Relaxed point defects in CuZn2GaS4 (I-4)

Each is one defect in a periodic cell, named by the atoms that it adds and removes. Nearby atoms may have rearranged, and its site needn't be the most stable one. Unless it was free, the lattice is the bulk crystal's, which may come from another functional.

One S vacancy (Cu6Ga6S23Zn12, charge +2), loosely relaxed in r2SCAN:
47
Lattice="2.6687 -8.006 -5.3526 2.6687 8.006 -5.3526 8.006 -2.6687 5.3526" pbc="T T T"
Zn 5.351 -2.628 -7.976
S 3.971 -1.327 -6.656
S 9.301 -1.295 -6.701
S 6.712 1.337 -6.717
S 3.987 4.02 -6.703
S 6.73 -4.004 -6.637
Zn 5.294 -5.36 -5.354
Zn 5.387 0.017 -5.41
Cu 2.674 -2.672 -5.345
Cu 8.049 -2.619 -5.349
Cu 2.744 2.692 -5.348
S 6.676 3.979 -4.081
S 6.674 -6.675 -4.029
S 4.002 -3.968 -4.025
S 9.334 -3.938 -3.984
S 6.645 -1.378 -4.042
S 11.998 -1.38 -4.03
S 3.99 1.3 -4.031
S 9.315 1.38 -4.045
S 3.994 6.701 -4.031
Ga 4.961 3.015 -3.052
Zn 8.336 -0.354 -2.986
Ga 5.326 -7.993 -2.705
Zn 2.664 -5.345 -2.706
Ga 5.343 -2.705 -2.685
Zn 2.589 -0.012 -2.656
Ga 10.684 2.635 -2.695
Zn 7.971 5.37 -2.669
Zn 8.019 -5.361 -2.648
Ga 10.716 -2.656 -2.634
S 4.067 -1.306 -1.391
S 9.337 3.963 -1.387
S 9.392 -6.673 -1.319
S 6.643 -3.996 -1.337
S 9.412 -1.348 -1.272
S 1.265 1.33 -1.317
Cu 5.325 -5.34 -0.054
Zn 2.672 -2.596 -0.071
Zn 8.027 -7.997 -0.015
Zn 8.002 -2.703 0.005
Cu 10.619 5.292 -0.02
Cu 5.059 -0.315 0.309
Zn 8.342 2.965 0.352
S 9.335 -4.062 1.325
S 6.712 -1.317 1.345
S 9.398 1.269 1.366
Ga 7.996 0.009 2.703

One S vacancy (Cu6Ga6S23Zn12, charge -2), loosely relaxed in r2SCAN:
47
Lattice="2.6687 -8.006 -5.3526 2.6687 8.006 -5.3526 8.006 -2.6687 5.3526" pbc="T T T"
Zn 5.461 -2.756 -7.987
S 6.858 -4.131 -6.735
S 3.979 -1.367 -6.731
S 9.3 -1.313 -6.669
S 6.72 1.322 -6.693
S 3.998 4.089 -6.706
Zn 5.446 -5.33 -5.387
Zn 5.295 -0.039 -5.352
Cu 2.682 -2.679 -5.348
Cu 7.963 -2.678 -5.32
Zn 10.583 0.034 -5.25
S 3.879 1.368 -4.194
S 6.7 4.121 -4.16
S 6.778 -6.753 -4.073
S 9.368 -4.037 -4.069
S 4.067 -3.964 -4.017
S 11.997 -1.363 -4.011
S 6.716 -1.266 -3.963
S 3.999 6.742 -4.021
S 9.225 1.372 -3.904
Ga 5.669 2.337 -2.906
Ga 5.377 -7.99 -2.701
Zn 2.678 -5.319 -2.674
Zn 8.045 -5.335 -2.69
Ga 10.621 -2.682 -2.695
Ga 5.401 -2.612 -2.705
Zn 2.711 0.041 -2.727
Ga 10.599 2.695 -2.67
Zn 8.007 5.276 -2.643
Zn 7.348 0.556 -2.233
S 9.271 -1.299 -1.455
S 6.671 -3.987 -1.358
S 9.358 -6.718 -1.286
S 4.206 -1.173 -1.343
S 1.311 1.292 -1.275
S 9.215 3.826 -1.248
Zn 2.729 -2.506 -0.069
Cu 10.571 0.042 -0.128
Cu 5.827 0.265 -0.117
Cu 5.365 -5.313 -0.004
Zn 8.062 -2.628 -0.02
Zn 7.616 2.041 -0.029
Cu 10.559 5.259 -0.038
S 9.334 -4.047 1.349
S 6.718 -1.343 1.41
S 9.381 1.27 1.41
Ga 8.053 -0.029 2.727

One S vacancy (Cu6Ga6S23Zn12, charge +1, atomic moments summing to 0.6 μB), loosely relaxed in r2SCAN:
47
Lattice="2.6687 -8.006 -5.3526 2.6687 8.006 -5.3526 8.006 -2.6687 5.3526" pbc="T T T"
Zn 5.404 -2.687 -8
S 6.738 -4.028 -6.662
S 3.979 -1.339 -6.7
S 9.297 -1.304 -6.707
S 6.698 1.328 -6.693
S 3.974 4.024 -6.704
Zn 5.314 -5.311 -5.383
Cu 2.675 -2.657 -5.361
Cu 7.992 -2.63 -5.376
Zn 5.3 0.038 -5.373
Cu 2.701 2.692 -5.372
S 6.648 -6.673 -4.03
S 3.991 -3.964 -4.027
S 9.317 -3.923 -4.006
S 6.634 -1.36 -4.043
S 11.996 -1.358 -4.037
S 3.99 1.382 -4.03
S 9.319 1.401 -4.045
S 6.671 3.978 -4.049
S 3.986 6.716 -4.035
Zn 8.258 -0.267 -2.938
Ga 5.312 -7.995 -2.691
Zn 8.01 -5.352 -2.677
Zn 2.671 -5.341 -2.689
Ga 5.324 -2.685 -2.688
Ga 10.711 -2.658 -2.66
Zn 2.651 0.022 -2.714
Ga 5.421 2.594 -2.633
S 6.635 -3.993 -1.361
S 4.027 -1.332 -1.376
S 9.348 3.993 -1.384
S 9.379 -6.667 -1.33
S 9.393 -1.35 -1.297
S 1.283 1.338 -1.34
Zn 8.001 -7.995 -0.024
Cu 5.308 -5.307 -0.039
Zn 2.661 -2.655 -0.003
Zn 7.983 -2.694 -0.01
Cu 10.637 5.329 -0.025
Cu 5.062 -0.275 0.261
Zn 8.276 2.937 0.287
S 9.334 -4.04 1.31
S 6.705 -1.29 1.326
S 9.368 1.28 1.341
Zn 5.294 -2.649 2.629
Ga 8.026 -5.345 2.658
Ga 7.999 0.012 2.697

One S vacancy (Cu6Ga6S23Zn12, charge -1, atomic moments summing to 0.7 μB), loosely relaxed in r2SCAN:
47
Lattice="2.6687 -8.006 -5.3526 2.6687 8.006 -5.3526 8.006 -2.6687 5.3526" pbc="T T T"
Zn 5.355 -2.668 -8.042
Zn 5.34 2.654 -8.01
S 3.97 -1.326 -6.698
S 9.307 -1.315 -6.705
S 6.755 1.309 -6.717
S 4.002 4.046 -6.677
S 6.67 -3.962 -6.644
Zn 5.329 -5.314 -5.354
Cu 7.988 -2.624 -5.315
Zn 5.351 0.003 -5.342
Zn 10.612 0.011 -5.303
Cu 7.995 2.676 -5.312
S 6.769 -6.716 -4.149
S 9.36 -4.05 -4.107
S 3.97 1.359 -4.055
S 4.025 6.721 -4.05
S 4.008 -3.947 -3.989
S 11.999 -1.375 -4.026
S 6.623 3.9 -3.952
S 6.736 -1.269 -3.93
S 9.258 1.334 -3.907
Ga 5.406 -7.989 -2.754
Zn 8.002 -5.328 -2.709
Ga 10.648 -2.722 -2.735
Ga 5.377 -2.628 -2.684
Zn 2.689 -0.007 -2.688
Ga 10.637 2.664 -2.655
Zn 7.998 5.303 -2.716
Ga 5.356 2.42 -2.429
Zn 7.832 0.19 -2.268
S 9.346 -6.692 -1.316
S 6.637 -4.003 -1.33
S 9.385 -1.391 -1.339
S 4.172 -1.237 -1.305
S 1.266 1.318 -1.325
S 9.258 3.88 -1.294
Cu 5.859 0.576 -0.643
Zn 7.791 2.216 -0.224
Cu 10.666 -5.338 -0.006
Zn 2.763 -2.653 0.028
Zn 8 -2.654 0.03
Cu 10.665 0.008 -0.032
Cu 10.604 5.275 -0.035
S 6.634 -1.238 1.282
S 9.337 1.284 1.346
S 9.317 -4.055 1.356
Ga 7.994 -0.015 2.669

One S vacancy (Cu6Ga6S23Zn12, charge -3, atomic moments summing to 0.6 μB), loosely relaxed in r2SCAN:
47
Lattice="2.6687 -8.006 -5.3526 2.6687 8.006 -5.3526 8.006 -2.6687 5.3526" pbc="T T T"
Zn 5.414 -2.729 -8
Zn 5.339 2.685 -7.993
S 6.777 -4.063 -6.729
S 3.989 -1.351 -6.702
S 9.305 -1.301 -6.678
S 6.699 1.331 -6.654
S 3.988 4.099 -6.697
Zn 5.447 -5.332 -5.384
Cu 2.685 -2.689 -5.353
Cu 7.986 -2.696 -5.34
Zn 5.282 -0.017 -5.308
Zn 10.608 0.04 -5.27
S 6.707 4.13 -4.159
S 6.793 -6.768 -4.099
S 9.402 -4.015 -4.077
S 3.922 1.394 -4.118
S 4.048 -3.986 -4.006
S 12.02 -1.35 -4.012
S 6.709 -1.316 -4.008
S 3.972 6.74 -4.034
S 9.251 1.366 -3.938
Ga 5.353 -7.965 -2.708
Zn 8.061 -5.326 -2.74
Ga 10.641 -2.68 -2.683
Ga 5.394 -2.616 -2.718
Zn 2.701 0.048 -2.738
Ga 5.742 2.36 -2.712
Ga 10.586 2.69 -2.676
Zn 8.004 5.283 -2.648
Zn 7.402 0.399 -2.207
S 6.683 -3.988 -1.378
S 9.345 -1.321 -1.401
S 4.184 -1.185 -1.357
S 9.368 -6.709 -1.321
S 1.301 1.306 -1.293
S 9.204 3.823 -1.265
Cu 5.813 0.234 -0.179
Zn 2.724 -2.509 -0.052
Cu 10.611 0.046 -0.071
Zn 7.472 2.006 -0.068
Cu 10.553 5.26 -0.062
Cu 5.374 -5.293 -0.003
Zn 8.071 -2.634 -0.022
S 9.337 -4.059 1.349
S 6.719 -1.351 1.398
S 9.343 1.318 1.369
Ga 8.057 -0.014 2.681

One Cu vacancy (Cu5Ga6S24Zn12, charge -1), loosely relaxed in r2SCAN:
47
Lattice="2.6687 -8.006 -5.3526 2.6687 8.006 -5.3526 8.006 -2.6687 5.3526" pbc="T T T"
Ga 7.994 -0.036 -8.051
Zn 5.382 -2.646 -8.045
Zn 5.306 2.629 -8.04
S 6.707 -4.031 -6.674
S 3.96 -1.326 -6.695
S 9.309 -1.334 -6.693
S 6.718 1.311 -6.679
S 3.968 4.015 -6.696
Zn 5.312 -5.378 -5.376
Cu 8.009 -2.674 -5.358
Zn 5.33 -0.002 -5.362
Cu 8.008 2.664 -5.353
Zn 10.698 -0.045 -5.327
Zn 5.291 5.367 -5.321
S 6.675 -6.715 -4.019
S 3.998 -3.982 -4.016
S 9.346 -3.971 -4.015
S 6.667 -1.374 -4.021
S 12.034 -1.406 -4.042
S 4.001 1.364 -4.014
S 9.352 1.362 -4.028
S 6.665 3.969 -4.034
S 3.981 6.746 -4.033
Zn 8.017 -5.352 -2.681
Ga 5.324 -2.678 -2.683
Ga 10.697 -2.636 -2.707
Zn 2.627 0.023 -2.653
Zn 8.014 0.003 -2.681
Ga 5.34 2.672 -2.684
Ga 10.643 2.689 -2.657
Zn 8.034 5.296 -2.655
S 9.373 -6.698 -1.331
S 6.637 -3.996 -1.339
S 4.03 -1.354 -1.336
S 9.373 -1.35 -1.329
S 1.264 1.33 -1.324
S 6.642 1.351 -1.335
S 9.414 4.015 -1.312
Cu 10.674 -5.347 -0.008
Zn 8.004 -2.672 0.01
Cu 5.336 -0.004 -0.01
Cu 10.676 0.006 -0.004
Zn 8.044 2.7 -0.024
S 9.337 -4.052 1.327
S 6.67 -1.299 1.333
S 9.348 1.309 1.337
Ga 8.035 -0.014 2.682

One Zn vacancy (Cu6Ga6S24Zn11, charge -2), loosely relaxed in r2SCAN:
47
Lattice="2.6687 -8.006 -5.3526 2.6687 8.006 -5.3526 8.006 -2.6687 5.3526" pbc="T T T"
Zn 5.336 -2.649 -8.027
Ga 7.971 0.041 -7.981
S 6.703 -4.026 -6.685
S 3.949 -1.324 -6.694
S 9.311 -1.328 -6.696
S 6.689 1.342 -6.729
S 3.978 3.998 -6.722
Cu 8.009 -2.669 -5.356
Zn 5.398 0.024 -5.422
Cu 7.99 2.621 -5.393
Cu 2.689 2.708 -5.38
Zn 5.263 5.319 -5.406
Zn 5.287 -5.278 -5.279
Cu 2.707 -2.688 -5.321
Cu 13.31 -2.639 -5.323
Zn 10.698 -0.065 -5.287
S 6.665 3.968 -4.054
S 6.667 -6.717 -4.029
S 3.972 -3.988 -3.967
S 9.322 -3.99 -3.998
S 6.68 -1.358 -4.016
S 12.034 -1.343 -3.978
S 4.013 1.366 -4.036
S 9.348 1.383 -4.015
S 4.012 6.716 -4.011
Zn 7.981 -5.365 -2.656
Ga 5.299 -2.703 -2.741
Ga 10.719 -2.628 -2.738
Zn 2.688 -0.006 -2.677
Zn 8.031 -0.001 -2.682
Ga 5.334 2.681 -2.706
Zn 7.982 5.322 -2.685
Ga 10.712 2.633 -2.628
S 9.367 -6.691 -1.306
S 6.631 -3.98 -1.334
S 4.051 -1.352 -1.329
S 9.382 -1.353 -1.328
S 1.31 1.347 -1.329
S 6.637 1.357 -1.344
S 9.369 4.007 -1.338
Zn 8.015 -2.675 -0.005
Cu 5.341 0 -0.006
Zn 8.006 2.69 0.002
S 9.338 -4.033 1.337
S 6.676 -1.299 1.342
S 9.328 1.297 1.338
Ga 8.001 0.005 2.699

One Zn vacancy (Cu6Ga6S24Zn11, charge -1, atomic moments summing to 0.9 μB), loosely relaxed in r2SCAN:
47
Lattice="2.6687 -8.006 -5.3526 2.6687 8.006 -5.3526 8.006 -2.6687 5.3526" pbc="T T T"
Zn 5.343 -2.654 -8.023
Ga 7.985 0.045 -7.991
S 6.705 -4.022 -6.686
S 3.961 -1.322 -6.693
S 9.306 -1.33 -6.697
S 6.708 1.34 -6.708
S 3.965 3.992 -6.722
Cu 8.01 -2.673 -5.351
Zn 5.391 0.026 -5.409
Cu 7.983 2.625 -5.373
Cu 2.69 2.711 -5.381
Zn 5.264 5.319 -5.417
Zn 5.279 -5.263 -5.287
Cu 2.709 -2.698 -5.322
Cu 13.303 -2.639 -5.321
Zn 10.699 -0.078 -5.294
S 6.664 -6.709 -4.038
S 9.324 -3.989 -3.999
S 6.676 -1.366 -4.022
S 12.049 -1.339 -3.963
S 4.009 1.37 -4.032
S 9.342 1.376 -4.019
S 6.661 3.979 -4.043
S 4.008 6.724 -4.011
S 3.956 -3.993 -3.949
Zn 7.982 -5.366 -2.661
Ga 5.297 -2.699 -2.738
Ga 10.716 -2.639 -2.734
Zn 2.694 -0.007 -2.674
Zn 8.02 -0.013 -2.683
Ga 5.333 2.674 -2.694
Zn 7.987 5.342 -2.689
Ga 10.709 2.638 -2.641
S 9.364 -6.7 -1.309
S 6.633 -3.981 -1.338
S 4.048 -1.352 -1.327
S 9.383 -1.355 -1.335
S 1.311 1.353 -1.334
S 6.644 1.352 -1.347
S 9.366 4.01 -1.341
Zn 8.014 -2.674 -0.008
Cu 5.338 0.001 -0.005
Zn 8.002 2.687 -0.001
S 9.345 -4.037 1.338
S 6.68 -1.294 1.336
S 9.338 1.298 1.33
Ga 8.004 0.005 2.689

One Ga vacancy (Cu6Ga5S24Zn12, charge -3), loosely relaxed in r2SCAN:
47
Lattice="2.6687 -8.006 -5.3526 2.6687 8.006 -5.3526 8.006 -2.6687 5.3526" pbc="T T T"
Ga 7.992 -0.006 -8.036
Zn 5.339 2.667 -7.965
Zn 5.417 -2.747 -7.94
S 6.745 -4.036 -6.7
S 3.969 -1.33 -6.712
S 9.307 -1.32 -6.694
S 6.713 1.301 -6.658
S 3.946 4.027 -6.674
Zn 5.397 -5.242 -5.416
Cu 2.674 -2.666 -5.358
Cu 7.952 -2.678 -5.383
Zn 10.654 0.004 -5.362
Zn 5.233 0.047 -5.272
Cu 2.674 2.618 -5.333
Zn 5.433 5.288 -5.295
S 6.657 -6.717 -4.031
S 3.987 -3.976 -3.987
S 9.349 -3.963 -4.043
S 12.01 -1.354 -4.014
S 6.676 -1.349 -4.025
S 4.023 1.414 -4.003
S 9.339 1.363 -4.022
S 6.643 3.935 -4.003
S 4.003 6.699 -4.021
Zn 2.743 0.082 -2.762
Zn 7.942 5.25 -2.757
Zn 7.999 -5.328 -2.72
Ga 10.667 -2.688 -2.686
Ga 5.337 -2.624 -2.694
Ga 10.664 2.67 -2.679
Zn 7.923 0.062 -2.59
S 6.639 -3.984 -1.363
S 9.369 -1.361 -1.36
S 6.606 1.365 -1.355
S 9.374 -6.683 -1.349
S 4.027 -1.335 -1.345
S 1.3 1.35 -1.324
S 9.373 3.98 -1.321
Zn 7.954 2.558 -0.059
Cu 5.317 -5.282 0.024
Zn 8 -2.656 -0.004
Cu 0.002 -0.004 -0.004
Cu 5.383 0.019 -0.031
S 9.33 -4.039 1.329
S 9.356 1.311 1.343
S 6.678 -1.307 1.36
Ga 8.041 -0.003 2.656

One Ga vacancy (Cu6Ga5S24Zn12, charge -2, atomic moments summing to 0.8 μB), loosely relaxed in r2SCAN:
47
Lattice="2.6687 -8.006 -5.3526 2.6687 8.006 -5.3526 8.006 -2.6687 5.3526" pbc="T T T"
Zn 5.42 -2.73 -7.965
Ga 7.986 -0.01 -8.039
Zn 5.34 2.667 -7.983
S 6.737 -4.005 -6.665
S 3.968 -1.336 -6.719
S 9.313 -1.313 -6.696
S 6.707 1.302 -6.665
S 3.965 4.027 -6.675
Zn 5.388 -5.269 -5.407
Cu 2.673 -2.661 -5.358
Cu 7.952 -2.672 -5.369
Zn 5.215 0.061 -5.301
Cu 2.68 2.613 -5.326
S 6.659 -6.721 -4.026
S 3.989 -3.977 -4.004
S 9.351 -3.968 -4.032
S 12.01 -1.357 -4.018
S 6.662 -1.345 -4.044
S 4.03 1.423 -3.986
S 9.334 1.369 -4.015
S 6.641 3.927 -3.988
S 4.005 6.698 -4.029
Zn 2.729 0.076 -2.765
Zn 7.945 5.25 -2.752
Zn 7.997 -5.339 -2.703
Ga 10.675 -2.682 -2.687
Ga 5.327 -2.638 -2.699
Ga 10.666 2.672 -2.67
Zn 7.93 0.059 -2.613
S 6.635 -3.977 -1.363
S 9.371 -1.353 -1.358
S 4.028 -1.334 -1.356
S 9.378 -6.683 -1.346
S 1.303 1.347 -1.328
S 6.601 1.339 -1.34
S 9.371 3.982 -1.318
Zn 7.96 2.566 -0.059
Zn 7.99 -7.994 -0.004
Cu 5.306 -5.281 0.018
Zn 8.002 -2.659 -0.004
Cu 0.001 -0.003 -0.004
Cu 5.39 0.008 -0.021
Zn 2.774 -2.717 0.059
S 9.328 -4.042 1.327
S 9.364 1.307 1.342
S 6.68 -1.304 1.358
Ga 8.04 -0.002 2.665

One interstitial S atom (Cu6Ga6S25Zn12, charge -2), loosely relaxed in r2SCAN:
49
Lattice="2.6687 -8.006 -5.3526 2.6687 8.006 -5.3526 8.006 -2.6687 5.3526" pbc="T T T"
Zn 5.33 -2.736 -8.111
S 9.143 -1.251 -6.984
S 6.712 -4.058 -6.741
S 4.045 4.036 -6.685
S 3.998 -1.478 -6.603
S 6.8 1.281 -6.578
Cu 7.782 -2.519 -5.565
Zn 5.274 -5.316 -5.42
Zn 5.378 -0.095 -5.359
Cu 2.874 2.537 -5.434
Cu 8.116 2.58 -5.251
Zn 10.608 -0.577 -4.99
S 9.799 -2.766 -4.63
S 6.551 -6.677 -4.071
S 3.91 6.679 -4.144
S 4.077 -3.922 -3.972
S 4.087 1.283 -4.007
S 6.708 3.939 -4.039
S 6.698 -1.365 -3.943
S 9.389 1.248 -3.918
S 12.422 -1.419 -3.702
S 9.697 -5.405 -3.339
Ga 5.175 -7.979 -2.855
Ga 10.81 -2.773 -2.662
Ga 5.389 2.634 -2.697
Ga 5.369 -2.644 -2.622
Zn 8.068 -0.063 -2.559
Zn 2.613 0.081 -2.628
Zn 2.881 -5.252 -2.519
Zn 7.75 -5.701 -2.282
S 1.22 1.499 -1.448
S 9.398 4.017 -1.4
S 9.472 -1.447 -1.284
S 4.022 -1.316 -1.319
S 6.662 1.34 -1.33
S 6.629 -3.958 -1.221
S 9.149 -7.034 -0.867
Zn 2.699 -2.662 0.037
Cu 5.298 0.044 -0.001
Zn 8.068 2.704 -0.008
Cu 10.573 -5.488 0.051
Zn 8.035 -2.608 0.095
S 9.588 1.184 1.155
S 6.675 -1.2 1.339
S 9.365 -4.033 1.36
Zn 5.328 -2.595 2.642
Ga 7.816 0.452 2.593
Ga 8.032 -5.36 2.675
Cu 8.022 -2.562 5.224

One interstitial S atom (Cu6Ga6S25Zn12, charge -1, atomic moments summing to 0.7 μB), loosely relaxed in r2SCAN:
49
Lattice="2.6687 -8.006 -5.3526 2.6687 8.006 -5.3526 8.006 -2.6687 5.3526" pbc="T T T"
Zn 5.32 -2.727 -8.111
S 9.238 -1.25 -6.805
S 6.691 -4.043 -6.733
S 4.049 4.019 -6.703
S 4.007 -1.417 -6.65
S 6.742 1.31 -6.624
Cu 7.78 -2.523 -5.518
Cu 2.862 2.526 -5.458
Zn 5.312 -5.324 -5.381
Zn 5.369 -0.071 -5.362
Cu 2.664 -2.735 -5.307
Cu 8.039 2.625 -5.273
Zn 10.584 -0.308 -5.096
S 9.666 -3.233 -4.626
S 3.967 6.702 -4.067
S 6.593 -6.7 -4.027
S 4.07 -3.941 -3.978
S 6.68 -1.363 -3.951
S 4.089 1.3 -4.005
S 6.702 3.977 -3.997
S 12.197 -1.403 -3.868
S 9.345 1.31 -3.932
S 9.738 -5.391 -3.287
Ga 5.251 -7.98 -2.755
Ga 10.732 -2.775 -2.7
Ga 5.378 2.654 -2.683
Zn 2.781 -5.309 -2.634
Ga 5.346 -2.649 -2.62
Zn 8.031 -0.038 -2.582
Zn 2.63 0.073 -2.639
Zn 7.758 -5.623 -2.305
S 1.254 1.47 -1.402
S 9.459 3.99 -1.393
S 9.44 -1.433 -1.333
S 4.022 -1.311 -1.311
S 6.648 1.344 -1.315
S 6.614 -3.949 -1.22
S 9.252 -6.914 -0.913
Zn 2.693 -2.661 0.03
Cu 5.316 0.026 0.021
Zn 8.115 2.634 -0.044
Zn 8.033 -2.61 0.083
S 9.586 1.158 1.169
S 9.388 -4.018 1.334
S 6.677 -1.223 1.361
Ga 7.903 0.325 2.624
Ga 8.076 -5.348 2.651
Zn 5.37 -2.623 2.701
Cu 8.043 -2.601 5.268

One interstitial Cu atom (Cu7Ga6S24Zn12, charge +1), relaxed in r2SCAN:
49
Lattice="2.6687 -8.006 -5.3526 2.6687 8.006 -5.3526 8.006 -2.6687 5.3526" pbc="T T T"
Zn 5.433 -2.667 -8.011
Ga 8 -0.002 -8.031
S 6.714 -4.031 -6.657
S 9.309 -1.327 -6.696
S 4.011 -1.245 -6.68
S 6.717 1.335 -6.69
S 3.978 4.028 -6.695
Zn 5.311 -5.351 -5.36
Cu 7.967 -2.623 -5.398
Cu 2.733 2.644 -5.403
Zn 10.598 -0.026 -5.286
Zn 5.411 0.065 -5.277
Cu 2.666 7.997 -5.346
S 6.649 -6.725 -4.046
S 4.001 -3.96 -4.045
S 9.341 -3.931 -4.011
S 6.686 -1.37 -4.001
S 12.028 -1.341 -4.038
S 3.998 1.374 -4.006
S 9.319 1.387 -4.002
S 6.656 3.954 -4.025
S 4.013 6.705 -4.029
Zn 7.913 -5.357 -2.689
Zn 2.686 -5.317 -2.676
Cu 10.693 -5.338 -2.669
Ga 5.324 -2.669 -2.688
Ga 10.688 -2.553 -2.671
Zn 2.666 -0.028 -2.691
Zn 7.992 0.022 -2.656
Ga 5.333 2.671 -2.676
Zn 7.988 5.311 -2.688
S 9.341 -6.752 -1.343
S 6.617 -3.999 -1.344
S 4.044 -1.341 -1.342
S 9.359 -1.317 -1.31
S 1.3 1.302 -1.331
S 6.613 1.346 -1.323
S 9.389 4.004 -1.341
Cu 10.677 -5.337 -0.054
Zn 8.007 2.676 -0.078
Cu 5.329 -5.332 -0.003
Zn 2.688 -2.664 -0.008
Zn 7.991 -2.687 -0.016
Cu 5.326 -0.005 -0.006
S 9.34 -4.046 1.295
S 6.643 -1.332 1.305
S 9.341 1.269 1.339
Ga 8.018 -5.33 2.662
Ga 7.99 -0.128 2.664

One interstitial Zn atom (Cu6Ga6S24Zn13, charge +2), relaxed in r2SCAN:
49
Lattice="2.6687 -8.006 -5.3526 2.6687 8.006 -5.3526 8.006 -2.6687 5.3526" pbc="T T T"
Zn 5.535 -2.653 -8
Ga 8 -0.004 -8.035
S 9.315 -1.323 -6.697
S 4.021 -1.222 -6.695
S 6.709 1.324 -6.7
S 3.969 4.039 -6.691
S 6.725 -4.048 -6.634
Zn 5.297 -5.36 -5.359
Cu 7.98 -2.622 -5.406
Cu 2.744 2.653 -5.399
Cu 7.975 2.668 -5.367
Zn 10.56 -0.041 -5.253
Zn 5.458 0.099 -5.222
S 6.642 -6.743 -4.067
S 12.053 -1.313 -4.052
S 4.002 -3.961 -4.05
S 9.378 -3.946 -3.966
S 6.709 -1.384 -4.001
S 3.986 1.377 -3.999
S 9.305 1.398 -4.008
S 6.656 3.952 -4.027
S 4.019 6.719 -4.045
Zn 7.81 -5.367 -2.686
Zn 2.691 -5.291 -2.658
Ga 5.319 -2.663 -2.697
Ga 10.704 -2.453 -2.663
Zn 2.674 -0.052 -2.697
Zn 7.983 0.035 -2.659
Ga 5.335 2.673 -2.681
Zn 7.979 5.306 -2.692
Zn 10.688 -5.33 -2.608
S 9.334 -6.775 -1.374
S 9.403 4.016 -1.356
S 6.594 -3.992 -1.337
S 4.041 -1.356 -1.346
S 9.347 -1.288 -1.293
S 1.312 1.278 -1.336
S 6.599 1.34 -1.32
Zn 8.021 2.676 -0.155
Cu 10.678 -5.343 -0.041
Zn 2.691 -2.669 -0.006
Zn 7.991 -2.7 -0.026
Cu 5.318 -0.022 -0.018
Cu 10.669 5.33 0.004
S 9.339 -4.049 1.283
S 6.625 -1.354 1.281
S 9.323 1.292 1.383
Ga 8.022 -5.331 2.649
Ga 7.984 -0.221 2.649

One interstitial Zn atom (Cu6Ga6S24Zn13, charge +1, atomic moments summing to 0.7 μB), loosely relaxed in r2SCAN:
49
Lattice="2.6687 -8.006 -5.3526 2.6687 8.006 -5.3526 8.006 -2.6687 5.3526" pbc="T T T"
Zn 5.56 -2.69 -7.961
Ga 7.979 -0.022 -8.037
S 9.309 -1.318 -6.694
S 6.714 1.317 -6.686
S 3.981 4.034 -6.698
S 6.753 -4.094 -6.633
S 4.195 -1.396 -6.563
Zn 5.291 -5.372 -5.362
Cu 2.691 -2.7 -5.364
Cu 7.969 -2.616 -5.418
Zn 10.613 -0.007 -5.302
Cu 2.73 2.727 -5.347
Zn 5.457 0.081 -5.214
S 6.608 -6.791 -4.087
S 9.259 -4.084 -4.103
S 12.104 -1.252 -4.116
S 4.026 -3.979 -4.019
S 6.736 -1.379 -3.988
S 3.983 1.384 -4.02
S 9.324 1.389 -4.024
S 6.658 3.949 -4.024
S 4.007 6.695 -4.044
Zn 7.796 -5.367 -2.777
Zn 2.697 -5.314 -2.671
Ga 5.347 -2.663 -2.7
Zn 2.673 -0.053 -2.729
Zn 8.002 0.039 -2.662
Ga 5.338 2.65 -2.688
Zn 7.976 5.293 -2.663
Zn 10.678 -5.114 -2.595
Ga 10.702 -2.379 -2.591
S 9.334 -6.713 -1.411
S 4.03 -1.369 -1.367
S 1.312 1.284 -1.37
S 6.575 1.293 -1.357
S 6.615 -4.001 -1.348
S 9.39 3.985 -1.34
S 9.26 -1.149 -1.174
Zn 7.961 2.635 -0.163
Cu 5.322 -5.333 -0.016
Zn 2.691 -2.672 -0.006
Zn 7.985 -2.677 -0.025
Cu 5.313 -0.053 -0.021
Cu 10.674 5.324 -0.009
S 9.33 -4.061 1.273
S 6.61 -1.361 1.318
S 9.291 1.352 1.423
Ga 7.973 -0.156 2.649
Ga 8.017 -5.338 2.652

One interstitial Ga atom (Cu6Ga7S24Zn12, charge +3), loosely relaxed in r2SCAN:
49
Lattice="2.6687 -8.006 -5.3526 2.6687 8.006 -5.3526 8.006 -2.6687 5.3526" pbc="T T T"
Zn 5.645 -2.659 -7.99
Ga 7.996 -0.012 -8.027
S 9.334 -1.331 -6.703
S 4.025 -1.221 -6.729
S 6.694 1.321 -6.709
S 3.966 4.051 -6.686
S 6.754 -4.067 -6.604
Cu 7.97 -2.586 -5.424
Cu 2.774 2.645 -5.412
Cu 7.946 2.667 -5.374
Zn 5.295 -5.369 -5.35
Cu 13.337 -2.67 -5.348
Zn 10.509 -0.051 -5.219
Zn 5.495 0.148 -5.167
S 6.63 -6.771 -4.079
S 4 -3.96 -4.061
S 12.067 -1.285 -4.072
S 4.029 6.729 -4.06
S 6.716 -1.386 -3.991
S 3.971 1.381 -3.983
S 9.291 1.419 -4.008
S 6.645 3.951 -4.023
S 9.421 -3.963 -3.901
Zn 7.72 -5.372 -2.693
Zn 2.691 -5.269 -2.654
Ga 5.306 -2.657 -2.701
Zn 2.669 -0.08 -2.709
Zn 7.994 0.04 -2.658
Ga 5.347 2.666 -2.677
Zn 7.985 5.289 -2.705
Ga 10.691 -5.325 -2.569
Ga 10.725 -2.365 -2.648
S 9.328 -6.777 -1.42
S 4.036 -1.355 -1.353
S 9.415 4.024 -1.361
S 6.567 -3.993 -1.336
S 9.338 -1.272 -1.263
S 1.327 1.263 -1.333
S 6.596 1.319 -1.318
Zn 8.014 2.682 -0.223
Cu 10.676 -5.353 -0.058
Zn 2.701 -2.667 -0.009
Zn 7.985 -2.725 -0.039
Cu 5.313 -0.038 -0.025
S 9.338 -4.061 1.262
S 6.616 -1.372 1.257
S 9.292 1.333 1.438
Ga 8.026 -5.329 2.643
Ga 7.978 -0.295 2.645
